Relaxed surfaces of Mn6Ga29 (P-1)

Miller indices refer to the conventional cell with roughly a = 6.3 Å, b = 9.9 Å, c = 18.9 Å, alpha = 90.5°, beta = 91.0°, gamma = 90.4°. A slab's termination, or an adsorbate's site, needn't be the most stable one. Unless it was free, the lattice is the bulk crystal's, which may come from another functional.

A (01-1) slab with N added as an adsorbate (Ga58Mn12N), relaxed in RPBE with the first 42 atoms held:
71
Lattice="6.3843 0 0 0.4078 21.5191 0 0 0 22.7451" pbc="T T F"
Ga 1.398 8.178 6.103
Ga 2.334 19.178 6.144
Ga 5.299 8.528 6.222
Ga 4.813 19.045 6.201
Ga 1.751 13.949 6.301
Ga 2.024 3.174 6.447
Ga 4.623 3.201 6.427
Ga 5.529 13.891 6.509
Ga 5.137 5.926 7.13
Ga 2.159 16.655 7.152
Ga 6.679 20.867 7.247
Ga 2.956 10.152 7.26
Ga 1.707 5.835 7.428
Mn 3.376 7.74 7.43
Ga 5.096 16.61 7.39
Mn 0.417 18.494 7.425
Mn 0.131 3.967 7.694
Mn 3.553 14.72 7.671
Ga 3.197 0.23 8.122
Ga 6.547 10.978 8.097
Ga 3.787 12.305 8.149
Ga 6.376 1.584 8.176
Ga 4.962 8.738 9.042
Ga 1.492 13.982 8.991
Ga 2.057 19.441 9.015
Ga 1.778 8.532 9.12
Ga 2.069 3.199 9.198
Ga 4.488 3.545 9.194
Ga 5.262 19.373 9.17
Ga 5.455 14.312 9.304
Ga 0.685 17.015 9.44
Ga 3.696 6.281 9.452
Ga 0.216 5.1 9.977
Ga 3.244 15.887 9.964
Mn 3.438 13.39 10.542
Ga 1.577 0.724 10.561
Ga 4.785 0.788 10.626
Mn 6.431 2.612 10.567
Mn 0.2 9.693 10.61
Ga 1.846 11.517 10.55
Ga 5.054 11.581 10.616
Mn 3.6 20.434 10.634
Ga 6.439 7.203 11.157
Ga 3.796 17.94 11.23
Ga 2.928 6.074 11.709
Ga 6.364 16.732 11.709
Ga 1.513 19.358 11.705
Ga 4.561 9.077 11.995
Ga 4.879 3.755 12.146
Ga 2.119 8.854 12.136
Ga 1.564 3.655 12.238
Ga 1.85 14.42 12.186
Ga 4.9 14.324 12.295
Ga 5.472 19.866 12.439
Ga 0.168 1.21 12.841
Ga 3.353 11.845 12.91
Ga 3.031 0.048 13.042
Ga 0.506 10.922 12.98
Mn 6.439 8.394 13.398
Mn 3.328 19.076 13.36
Mn 3.233 4.731 13.585
Mn 6.574 15.44 13.609
Ga 4.952 6.456 13.739
Ga 1.892 17.143 13.822
Ga 1.572 6.496 14.04
Ga 4.886 17.211 13.997
Ga 3.305 2.404 14.051
Ga 1.269 20.322 14.212
Ga 6.612 13.167 14.283
N 5.992 9.549 14.487
Ga 4.967 11.193 15.26
